Relaxed structures from a DFT study of Ni(CO)4 adsorbed on hydroxylated α-Al2O3(0001), with 15.3 bridging OH per nm²

They can include metastable forms and reference structures, such as a clean host or a free molecule. Learned potentials proposed many of the starting structures, and made any amorphous part.

The free adsorbate (4 C, 1 Ni and 4 O atoms), relaxed in r2SCAN+rVV10:
9
pbc="F F F"
Ni 0 0 0
C -0.244 -1.278 -1.236
O -0.399 -2.088 -2.021
C -1.579 0.753 0.402
O -2.58 1.23 0.657
C 0.709 -0.725 1.481
O 1.159 -1.183 2.421
C 1.114 1.25 -0.647
O 1.821 2.042 -1.057

A slab (49 Al, 4 C, 21 H, 1 Ni and 88 O atoms), relaxed in r2SCAN+rVV10 with the first 35 atoms held:
163
Lattice="12.5758 0 0 -6.2879 10.891 0 0 0 28" pbc="T T F"
Al 0.001 0 5
Al 8.085 1.556 5
Al 3.594 3.112 5
Al -0.897 4.668 5
Al 7.187 6.224 5
Al 2.696 7.78 5
Al -1.796 9.335 5
O 11.002 0.59 5.137
O 1.299 1.069 5.137
O 3.871 1.453 5.137
O 6.511 2.146 5.137
O 9.383 2.625 5.137
O -0.621 3.009 5.137
O 2.019 3.702 5.137
O 4.892 4.181 5.137
O 7.464 4.565 5.137
O -2.472 5.258 5.137
O 0.401 5.737 5.137
O 2.972 6.121 5.137
O 5.612 6.814 5.137
O -4.091 7.293 5.137
O -1.519 7.677 5.137
O 1.121 8.369 5.137
O 3.994 8.848 5.137
O 6.565 9.233 5.137
O -3.37 9.925 5.137
O -0.498 10.404 5.137
O 2.074 10.789 5.137
Al 5.391 1.038 6.002
Al 0.899 2.594 6.002
Al 8.984 4.149 6.002
Al 4.492 5.705 6.002
Al 0.001 7.261 6.002
Al -4.49 8.817 6.002
Al 3.594 10.373 6.002
Al 2.697 0.519 6.281
Al 10.779 2.076 6.281
Al 6.29 3.631 6.281
Al 1.797 5.186 6.28
Al -2.694 6.742 6.281
Al 5.39 8.297 6.281
Al 0.899 9.855 6.281
O 4.277 0.064 7.281
O 6.792 0.557 7.28
O 9.597 0.932 7.28
O -0.217 1.622 7.279
O 2.299 2.114 7.276
O 5.109 2.487 7.278
O 7.868 3.179 7.28
O 10.382 3.673 7.277
O 0.616 4.045 7.278
O 3.379 4.731 7.28
O 5.891 5.228 7.278
O 8.699 5.603 7.278
O -1.114 6.289 7.28
O 1.399 6.782 7.277
O 4.207 7.157 7.28
O 6.968 7.848 7.283
O -3.093 8.339 7.279
O -0.283 8.712 7.28
O 2.479 9.399 7.28
O 4.991 9.894 7.281
O -4.777 10.268 7.281
Al -0.001 0.003 8.146
Al 3.599 3.106 8.15
Al 2.694 7.777 8.147
Al 8.086 1.559 8.158
Al -0.897 4.667 8.154
Al 7.189 6.223 8.152
Al -1.795 9.333 8.152
Al 5.396 1.035 8.613
Al 0.898 2.597 8.608
Al 8.981 4.154 8.614
Al 4.492 5.7 8.61
Al -0.006 7.259 8.611
Al -4.496 8.82 8.613
Al 3.591 10.375 8.609
O 8.368 0.106 9.474
O 11.182 0.488 9.473
O 1.119 0.964 9.458
O 3.875 1.672 9.463
O 6.704 2.022 9.469
O 9.197 2.52 9.459
O -0.62 3.241 9.455
O 2.212 3.581 9.462
O 4.714 4.071 9.466
O 7.462 4.795 9.462
O -2.288 5.154 9.466
O 0.216 5.632 9.464
O 2.968 6.334 9.46
O 5.792 6.704 9.466
O 8.292 7.195 9.469
O -1.523 7.901 9.465
O 1.303 8.25 9.468
O 3.798 8.742 9.472
O 6.554 9.463 9.472
O -3.188 9.814 9.47
O -0.68 10.296 9.47
Al 2.702 0.516 10.386
Al 10.782 2.11 10.393
Al 6.305 3.622 10.387
Al 1.799 5.163 10.383
Al -2.698 6.744 10.392
Al 5.379 8.3 10.376
Al 0.904 9.845 10.392
Al -0.009 0.043 10.707
Al 8.095 1.558 10.736
Al 3.586 3.124 10.72
Al -0.912 4.7 10.731
Al 7.154 6.254 10.726
Al 2.655 7.755 10.715
Al -1.815 9.354 10.723
O 6.971 0.427 11.621
O 9.636 1.223 11.64
O -0.403 1.562 11.61
O 2.456 1.994 11.608
H 0.341 2.187 11.635
O 5.125 2.647 11.569
O 7.672 3.093 11.607
O -2.061 3.59 11.577
H 8.432 3.698 11.635
O 0.63 4.192 11.55
O 3.178 4.642 11.624
O 6.045 5.11 11.617
H 3.935 5.25 11.645
O 8.695 5.79 11.572
O -1.32 6.218 11.635
O 1.536 6.634 11.604
O 4.214 7.333 11.555
O 6.736 7.792 11.622
O -2.944 8.23 11.611
O -0.275 8.876 11.572
O 5.078 9.843 11.608
O -4.779 10.433 11.571
O -2.217 10.875 11.629
H 4.819 0.606 11.652
H -0.571 6.837 11.657
H 7.489 8.406 11.651
O 2.255 9.258 11.654
H 3.096 9.73 11.678
H 10.059 0.38 11.831
H 2.851 1.712 12.436
H -1.821 3.231 12.435
H 6.454 4.828 12.44
H -2.553 7.944 12.44
H 7.367 0.168 12.456
H 5.295 2.912 12.472
H 0.819 4.431 12.457
H 8.846 6.048 12.481
H 1.896 6.362 12.451
H 4.412 7.49 12.477
H -0.113 9.144 12.476
H 5.429 9.574 12.462
H -4.618 10.704 12.474
O 10.997 0.275 14.364
O 8.133 4.346 14.354
C 10.846 1.373 14.622
C 9.097 3.811 14.64
O 0.326 4.779 14.567
C -0.565 4.102 14.791
Ni 10.624 3.06 15.224
C 10.533 2.969 17.012
O 10.481 2.926 18.148

A slab (49 Al, 4 C, 21 H, 1 Ni and 88 O atoms), relaxed in r2SCAN+rVV10 with the first 35 atoms held:
163
Lattice="12.5758 0 0 -6.2879 10.891 0 0 0 28" pbc="T T F"
Al 0.001 0 5
Al 8.085 1.556 5
Al 3.594 3.112 5
Al -0.897 4.668 5
Al 7.187 6.224 5
Al 2.696 7.78 5
Al -1.796 9.335 5
O 11.002 0.59 5.137
O 1.299 1.069 5.137
O 3.871 1.453 5.137
O 6.511 2.146 5.137
O 9.383 2.625 5.137
O -0.621 3.009 5.137
O 2.019 3.702 5.137
O 4.892 4.181 5.137
O 7.464 4.565 5.137
O -2.472 5.258 5.137
O 0.401 5.737 5.137
O 2.972 6.121 5.137
O 5.612 6.814 5.137
O -4.091 7.293 5.137
O -1.519 7.677 5.137
O 1.121 8.369 5.137
O 3.994 8.848 5.137
O 6.565 9.233 5.137
O -3.37 9.925 5.137
O -0.498 10.404 5.137
O 2.074 10.789 5.137
Al 5.391 1.038 6.002
Al 0.899 2.594 6.002
Al 8.984 4.149 6.002
Al 4.492 5.705 6.002
Al 0.001 7.261 6.002
Al -4.49 8.817 6.002
Al 3.594 10.373 6.002
Al 2.697 0.519 6.281
Al 10.778 2.076 6.281
Al 6.29 3.631 6.281
Al 1.797 5.186 6.281
Al -2.694 6.743 6.281
Al 5.39 8.298 6.28
Al 0.898 9.855 6.281
O 4.277 0.064 7.281
O 6.792 0.557 7.279
O 9.597 0.932 7.28
O -0.217 1.622 7.279
O 2.299 2.114 7.276
O 5.109 2.487 7.278
O 7.868 3.179 7.28
O 10.382 3.673 7.277
O 0.617 4.045 7.278
O 3.379 4.731 7.281
O 5.89 5.228 7.278
O 8.699 5.604 7.278
O -1.114 6.289 7.28
O 1.399 6.782 7.277
O 4.207 7.157 7.28
O 6.968 7.847 7.283
O -3.094 8.339 7.278
O -0.283 8.712 7.279
O 2.479 9.4 7.28
O 4.991 9.894 7.281
O -4.777 10.268 7.28
Al -0.001 0.003 8.145
Al 2.693 7.777 8.147
Al 8.085 1.559 8.157
Al 3.598 3.106 8.151
Al -0.897 4.667 8.154
Al 7.188 6.223 8.152
Al -1.795 9.333 8.151
Al 5.395 1.035 8.614
Al 0.898 2.597 8.608
Al 8.981 4.154 8.613
Al 4.49 5.7 8.61
Al -0.006 7.259 8.612
Al -4.496 8.821 8.612
Al 3.59 10.376 8.609
O 8.368 0.107 9.475
O 11.182 0.486 9.473
O 1.119 0.964 9.456
O 3.874 1.673 9.463
O 6.705 2.024 9.467
O 9.197 2.52 9.459
O -0.619 3.241 9.456
O 2.209 3.582 9.466
O 4.712 4.072 9.466
O 7.462 4.796 9.461
O -2.288 5.153 9.466
O 0.216 5.631 9.466
O 2.967 6.335 9.462
O 5.791 6.704 9.466
O 8.292 7.195 9.47
O -1.523 7.902 9.463
O 1.302 8.251 9.469
O 3.798 8.744 9.472
O 6.553 9.462 9.47
O -3.187 9.814 9.467
O -0.68 10.297 9.47
Al 2.702 0.516 10.388
Al 10.782 2.109 10.388
Al 6.305 3.623 10.384
Al 1.797 5.164 10.387
Al -2.697 6.745 10.39
Al 5.379 8.3 10.373
Al 0.903 9.847 10.395
Al -0.007 0.043 10.704
Al 8.095 1.561 10.737
Al 3.585 3.124 10.724
Al -0.915 4.699 10.732
Al 7.155 6.256 10.727
Al 2.654 7.757 10.715
Al -1.815 9.355 10.723
O 6.967 0.432 11.616
H 4.821 0.605 11.648
O 9.638 1.221 11.639
O -0.402 1.564 11.602
O 2.454 1.994 11.608
H 0.343 2.189 11.632
O 5.127 2.647 11.564
O 7.673 3.1 11.606
O -2.064 3.587 11.578
H 8.436 3.702 11.635
O 0.624 4.198 11.563
O 3.178 4.643 11.627
O 6.04 5.113 11.613
H 3.936 5.25 11.644
O 8.694 5.787 11.573
O -1.324 6.219 11.628
O 1.537 6.636 11.607
O 4.214 7.335 11.555
O 6.736 7.793 11.622
O -2.947 8.231 11.609
H 7.492 8.406 11.648
O -0.276 8.877 11.571
O 5.085 9.844 11.618
O -4.777 10.432 11.563
O -2.216 10.875 11.628
H -0.576 6.839 11.656
O 2.254 9.259 11.656
H 3.092 9.734 11.681
H 10.064 0.38 11.83
H 2.84 1.706 12.439
H -1.824 3.206 12.427
H 6.444 4.818 12.433
H -2.559 7.948 12.44
H 7.335 0.195 12.47
H 5.309 2.881 12.474
H 0.781 4.463 12.469
H 8.871 6.034 12.48
H 1.906 6.366 12.45
H 4.411 7.5 12.476
H -0.113 9.139 12.477
H 5.474 9.555 12.45
H -4.623 10.672 12.476
O 0.014 0.051 14.324
O 8.143 1.882 14.416
O -0.351 4.847 14.518
C 11.944 0.946 14.61
C 9.237 2.08 14.65
C -0.887 3.868 14.75
Ni 10.94 2.306 15.211
C 10.904 2.232 17.001
O 10.886 2.187 18.139

A slab (49 Al, 4 C, 21 H, 1 Ni and 88 O atoms), relaxed in r2SCAN+rVV10 with the first 35 atoms held:
163
Lattice="12.5758 0 0 -6.2879 10.891 0 0 0 28" pbc="T T F"
Al 0.001 0 5
Al 8.085 1.556 5
Al 3.594 3.112 5
Al -0.897 4.668 5
Al 7.187 6.224 5
Al 2.696 7.78 5
Al -1.796 9.335 5
O 11.002 0.59 5.137
O 1.299 1.069 5.137
O 3.871 1.453 5.137
O 6.511 2.146 5.137
O 9.383 2.625 5.137
O -0.621 3.009 5.137
O 2.019 3.702 5.137
O 4.892 4.181 5.137
O 7.464 4.565 5.137
O -2.472 5.258 5.137
O 0.401 5.737 5.137
O 2.972 6.121 5.137
O 5.612 6.814 5.137
O -4.091 7.293 5.137
O -1.519 7.677 5.137
O 1.121 8.369 5.137
O 3.994 8.848 5.137
O 6.565 9.233 5.137
O -3.37 9.925 5.137
O -0.498 10.404 5.137
O 2.074 10.789 5.137
Al 5.391 1.038 6.002
Al 0.899 2.594 6.002
Al 8.984 4.149 6.002
Al 4.492 5.705 6.002
Al 0.001 7.261 6.002
Al -4.49 8.817 6.002
Al 3.594 10.373 6.002
Al 2.696 0.519 6.281
Al 10.78 2.075 6.28
Al 6.289 3.631 6.281
Al 1.797 5.187 6.281
Al -2.694 6.743 6.281
Al 5.39 8.298 6.281
Al 0.899 9.854 6.281
O 4.275 0.066 7.281
O 6.789 0.559 7.279
O 9.598 0.933 7.279
O -0.216 1.621 7.28
O 2.298 2.115 7.279
O 5.107 2.489 7.279
O 7.868 3.178 7.28
O 10.382 3.671 7.277
O 0.616 4.045 7.278
O 3.377 4.733 7.281
O 5.891 5.227 7.279
O 8.699 5.601 7.28
O -1.114 6.289 7.281
O 1.399 6.783 7.278
O 4.208 7.157 7.28
O 6.97 7.845 7.281
O -3.092 8.338 7.279
O -0.283 8.712 7.279
O 2.479 9.401 7.281
O 4.992 9.894 7.278
O -4.774 10.268 7.279
Al -0.896 4.667 8.149
Al -6.286 10.889 8.15
Al 8.085 1.556 8.15
Al 3.596 3.111 8.152
Al 7.187 6.222 8.152
Al 2.696 7.778 8.151
Al -1.795 9.334 8.153
Al 5.387 1.038 8.613
Al 0.899 2.594 8.61
Al 8.98 4.153 8.61
Al 4.49 5.706 8.612
Al -0.002 7.263 8.612
Al -4.493 8.817 8.612
Al 3.59 10.372 8.611
O 8.361 0.122 9.464
O 11.185 0.476 9.467
O 1.113 0.964 9.465
O 3.869 1.677 9.465
O 6.695 2.035 9.468
O 9.196 2.523 9.464
O -0.62 3.234 9.459
O 2.203 3.59 9.469
O 4.705 4.077 9.468
O 7.461 4.787 9.464
O -2.287 5.145 9.468
O 0.215 5.633 9.466
O 2.971 6.345 9.464
O 5.796 6.701 9.47
O 8.298 7.187 9.467
O -1.521 7.9 9.465
O 1.306 8.258 9.468
O 3.808 8.745 9.467
O 6.563 9.456 9.464
O -3.187 9.813 9.469
O -0.685 10.298 9.466
Al 2.696 0.517 10.39
Al 10.78 2.075 10.372
Al 6.289 3.629 10.388
Al 1.799 5.186 10.387
Al -2.694 6.741 10.389
Al 5.392 8.297 10.387
Al 0.899 9.854 10.389
Al 12.554 0.019 10.72
Al 8.064 1.574 10.722
Al 3.571 3.132 10.724
Al -0.919 4.691 10.719
Al 7.166 6.243 10.725
Al 2.674 7.802 10.723
Al -1.818 9.355 10.726
O 6.933 0.445 11.601
H 4.823 0.6 11.65
O 9.608 1.104 11.569
O -0.42 1.55 11.614
O 2.444 2.001 11.61
H 0.34 2.158 11.629
O 5.113 2.657 11.57
O 7.666 3.095 11.635
O -2.033 3.55 11.613
H 8.414 3.717 11.645
O 0.621 4.213 11.571
O 3.171 4.654 11.63
O 6.043 5.11 11.613
O 8.709 5.762 11.561
O -1.321 6.208 11.629
O 1.55 6.667 11.611
O 4.215 7.325 11.57
O 6.765 7.766 11.629
O -2.947 8.223 11.607
O -0.277 8.878 11.57
O 2.271 9.322 11.628
O 5.148 9.78 11.622
O -4.771 10.44 11.571
O -2.22 10.877 11.629
H 3.924 5.269 11.65
H -0.571 6.827 11.653
H 7.522 8.375 11.65
H 3.02 9.941 11.659
H 7.295 0.164 12.443
H 2.827 1.716 12.442
H -1.584 3.226 12.399
H 6.439 4.828 12.441
H 1.951 6.384 12.436
H -2.57 7.939 12.444
H 5.574 9.476 12.428
H 9.772 1.42 12.46
H 5.276 2.919 12.476
H 0.784 4.491 12.472
H 8.893 5.973 12.476
H 4.379 7.593 12.473
H -0.102 9.128 12.477
H -4.614 10.699 12.479
O 0.291 0.842 14.444
O 9.425 4.625 14.429
O 8.082 0.036 14.562
C -0.735 1.295 14.641
C 9.772 3.567 14.662
C 8.933 0.761 14.783
Ni 10.24 1.914 15.205
C 10.378 1.996 16.992
O 10.468 2.048 18.125

A slab (49 Al, 4 C, 21 H, 1 Ni and 88 O atoms), relaxed in r2SCAN+rVV10 with the first 35 atoms held:
163
Lattice="12.5758 0 0 -6.2879 10.891 0 0 0 28" pbc="T T F"
Al 0.001 0 5
Al 8.085 1.556 5
Al 3.594 3.112 5
Al -0.897 4.668 5
Al 7.187 6.224 5
Al 2.696 7.78 5
Al -1.796 9.335 5
O 11.002 0.59 5.137
O 1.299 1.069 5.137
O 3.871 1.453 5.137
O 6.511 2.146 5.137
O 9.383 2.625 5.137
O -0.621 3.009 5.137
O 2.019 3.702 5.137
O 4.892 4.181 5.137
O 7.464 4.565 5.137
O -2.472 5.258 5.137
O 0.401 5.737 5.137
O 2.972 6.121 5.137
O 5.612 6.814 5.137
O -4.091 7.293 5.137
O -1.519 7.677 5.137
O 1.121 8.369 5.137
O 3.994 8.848 5.137
O 6.565 9.233 5.137
O -3.37 9.925 5.137
O -0.498 10.404 5.137
O 2.074 10.789 5.137
Al 5.391 1.038 6.002
Al 0.899 2.594 6.002
Al 8.984 4.149 6.002
Al 4.492 5.705 6.002
Al 0.001 7.261 6.002
Al -4.49 8.817 6.002
Al 3.594 10.373 6.002
Al 2.696 0.519 6.281
Al 10.78 2.075 6.28
Al 6.289 3.631 6.281
Al 1.797 5.187 6.281
Al -2.694 6.743 6.281
Al 5.39 8.298 6.281
Al 0.899 9.854 6.281
O 4.275 0.065 7.281
O 6.789 0.559 7.278
O 9.598 0.933 7.279
O -0.216 1.621 7.281
O 2.297 2.115 7.278
O 5.106 2.489 7.279
O 7.868 3.177 7.279
O 10.382 3.671 7.277
O 0.615 4.045 7.278
O 3.377 4.733 7.28
O 5.89 5.227 7.278
O 8.699 5.601 7.279
O -1.115 6.289 7.281
O 1.399 6.782 7.278
O 4.208 7.156 7.279
O 6.97 7.845 7.281
O -3.092 8.338 7.279
O -0.284 8.712 7.279
O 2.479 9.401 7.281
O 4.992 9.895 7.279
O -4.774 10.268 7.279
Al 8.086 1.556 8.149
Al 3.594 3.11 8.15
Al -0.897 4.666 8.151
Al 7.187 6.222 8.152
Al 2.696 7.778 8.151
Al -1.795 9.334 8.152
Al -6.286 10.889 8.151
Al 5.386 1.038 8.611
Al 0.897 2.594 8.611
Al 8.98 4.152 8.611
Al 4.489 5.706 8.611
Al -0.003 7.262 8.612
Al -4.494 8.817 8.612
Al 3.59 10.372 8.611
O 8.362 0.122 9.465
O 11.184 0.477 9.47
O 1.111 0.964 9.466
O 3.868 1.676 9.463
O 6.694 2.033 9.466
O 9.197 2.522 9.462
O -0.622 3.232 9.462
O 2.204 3.59 9.464
O 4.705 4.076 9.466
O 7.46 4.788 9.463
O -2.288 5.145 9.469
O 0.213 5.632 9.466
O 2.97 6.344 9.463
O 5.795 6.701 9.469
O 8.298 7.187 9.467
O -1.521 7.9 9.465
O 1.304 8.258 9.467
O 3.807 8.743 9.466
O 6.563 9.456 9.463
O -3.187 9.813 9.468
O -0.684 10.3 9.467
Al 2.697 0.517 10.388
Al 10.78 2.074 10.379
Al 6.287 3.628 10.387
Al 1.798 5.186 10.385
Al -2.694 6.741 10.389
Al 5.39 8.296 10.388
Al 0.899 9.853 10.387
Al 12.554 0.018 10.722
Al 8.062 1.575 10.717
Al 3.571 3.132 10.721
Al -0.918 4.69 10.723
Al 7.163 6.243 10.724
Al 2.672 7.8 10.723
Al -1.819 9.355 10.724
O 6.941 0.444 11.612
O 9.602 1.112 11.578
O -0.418 1.543 11.627
O 2.44 2.002 11.602
H 0.341 2.152 11.632
O 5.11 2.654 11.568
O 7.662 3.096 11.623
O -2.038 3.553 11.614
H 8.405 3.723 11.639
O 0.624 4.21 11.561
O 3.169 4.652 11.628
O 6.041 5.109 11.612
O 8.706 5.763 11.564
O -1.322 6.209 11.631
O 1.546 6.667 11.607
O 4.212 7.325 11.571
O 6.763 7.765 11.628
O -2.945 8.222 11.61
H 7.517 8.378 11.649
O -0.277 8.879 11.569
O 2.27 9.321 11.627
O 5.14 9.779 11.609
O -4.769 10.434 11.568
O -2.222 10.877 11.63
H 4.816 0.603 11.655
H 3.921 5.268 11.654
H -0.568 6.823 11.653
H 3.026 9.931 11.66
H 7.347 0.153 12.432
H 2.81 1.735 12.447
H -1.616 3.246 12.421
H 6.436 4.83 12.442
H 1.934 6.383 12.438
H -2.556 7.934 12.438
H 5.529 9.485 12.436
H 9.741 1.464 12.459
H 5.275 2.919 12.473
H 0.818 4.436 12.47
H 8.871 5.992 12.478
H 4.37 7.591 12.477
H -0.108 9.138 12.474
H -4.59 10.682 12.474
O 0.751 2.71 14.409
O 8.65 4.144 14.396
O 3.735 10.164 14.447
C 9.385 3.308 14.632
C 10.205 0.372 14.679
C -0.332 2.462 14.659
Ni 10.568 2.064 15.179
C 10.522 2.101 16.972
O 10.491 2.125 18.11

A slab (49 Al, 21 H and 84 O atoms), relaxed in r2SCAN+rVV10 with the first 35 atoms held:
154
Lattice="12.5758 0 0 -6.2879 10.891 0 0 0 24" pbc="T T F"
Al 0.001 0 5
Al 8.085 1.556 5
Al 3.594 3.112 5
Al -0.897 4.668 5
Al 7.187 6.224 5
Al 2.696 7.78 5
Al -1.796 9.335 5
O 11.002 0.59 5.137
O 1.299 1.069 5.137
O 3.871 1.453 5.137
O 6.511 2.146 5.137
O 9.383 2.625 5.137
O -0.621 3.009 5.137
O 2.019 3.702 5.137
O 4.892 4.181 5.137
O 7.464 4.565 5.137
O -2.472 5.258 5.137
O 0.401 5.737 5.137
O 2.972 6.121 5.137
O 5.612 6.814 5.137
O -4.091 7.293 5.137
O -1.519 7.677 5.137
O 1.121 8.369 5.137
O 3.994 8.848 5.137
O 6.565 9.233 5.137
O -3.37 9.925 5.137
O -0.498 10.404 5.137
O 2.074 10.789 5.137
Al 5.391 1.038 6.002
Al 0.899 2.594 6.002
Al 8.984 4.149 6.002
Al 4.492 5.705 6.002
Al 0.001 7.261 6.002
Al -4.49 8.817 6.002
Al 3.594 10.373 6.002
Al 2.697 0.519 6.28
Al 10.778 2.076 6.281
Al 6.29 3.631 6.281
Al 1.797 5.186 6.28
Al -2.694 6.742 6.281
Al 5.39 8.298 6.28
Al 0.899 9.855 6.28
O 4.276 0.064 7.28
O 6.791 0.558 7.279
O 9.597 0.931 7.28
O -0.217 1.622 7.279
O 2.299 2.114 7.276
O 5.109 2.487 7.278
O 7.868 3.179 7.28
O 10.382 3.672 7.277
O 0.616 4.045 7.278
O 3.379 4.731 7.28
O 5.89 5.228 7.277
O 8.699 5.603 7.278
O -1.113 6.289 7.28
O 1.399 6.781 7.277
O 4.207 7.157 7.28
O 6.968 7.847 7.283
O -3.094 8.339 7.278
O -0.283 8.711 7.279
O 2.479 9.399 7.279
O 4.991 9.894 7.28
O -4.777 10.267 7.28
Al -0.001 0.003 8.146
Al 3.598 3.106 8.149
Al 2.694 7.777 8.146
Al 8.086 1.558 8.159
Al -0.898 4.666 8.154
Al 7.189 6.222 8.152
Al -1.795 9.333 8.151
Al 5.395 1.035 8.613
Al 0.897 2.597 8.608
Al 8.981 4.153 8.614
Al 4.491 5.7 8.61
Al -0.006 7.258 8.611
Al -4.496 8.82 8.612
Al 3.59 10.377 8.609
O 8.366 0.106 9.471
O 11.183 0.485 9.472
O 1.12 0.964 9.456
O 3.874 1.673 9.461
O 6.703 2.023 9.469
O 9.195 2.52 9.461
O -0.62 3.24 9.456
O 2.209 3.583 9.465
O 4.712 4.072 9.465
O 7.462 4.795 9.462
O -2.287 5.153 9.464
O 0.217 5.631 9.467
O 2.968 6.335 9.46
O 5.792 6.704 9.466
O 8.292 7.194 9.469
O -1.523 7.901 9.463
O 1.302 8.249 9.467
O 3.799 8.743 9.471
O 6.555 9.462 9.472
O -3.188 9.814 9.467
O -0.681 10.297 9.469
Al 2.702 0.516 10.384
Al 10.781 2.106 10.394
Al 6.304 3.622 10.384
Al 1.798 5.166 10.386
Al -2.697 6.744 10.389
Al 5.38 8.3 10.372
Al 0.903 9.846 10.39
Al -0.009 0.043 10.707
Al 8.093 1.559 10.739
Al 3.584 3.124 10.72
Al -0.916 4.698 10.732
Al 7.156 6.254 10.727
Al 2.656 7.759 10.713
Al -1.816 9.354 10.722
O 6.966 0.427 11.618
H 4.82 0.604 11.648
O 9.633 1.223 11.632
O -0.404 1.558 11.606
O 2.455 1.994 11.606
H 0.339 2.184 11.64
O 5.124 2.647 11.564
O 7.667 3.095 11.612
O -2.063 3.589 11.578
H 8.434 3.691 11.646
O 0.626 4.197 11.561
O 3.178 4.643 11.627
O 6.04 5.112 11.614
H 3.938 5.249 11.642
O 8.696 5.786 11.569
O -1.322 6.22 11.629
O 1.542 6.637 11.608
O 4.215 7.332 11.554
O 6.738 7.792 11.623
O -2.947 8.23 11.607
H 7.496 8.401 11.648
O -0.275 8.874 11.569
O 5.087 9.84 11.619
O -4.778 10.433 11.569
O -2.217 10.875 11.627
H -0.575 6.842 11.651
O 2.257 9.263 11.65
H 3.09 9.748 11.663
H 10.065 0.404 11.887
H 2.847 1.712 12.435
H -1.834 3.225 12.435
H 6.448 4.817 12.431
H 1.929 6.357 12.44
H -2.564 7.945 12.439
H 5.474 9.546 12.449
H 7.356 0.174 12.458
H 5.301 2.893 12.471
H 0.79 4.425 12.475
H 8.884 6.006 12.48
H 4.408 7.504 12.474
H -0.113 9.143 12.473
H -4.617 10.711 12.471
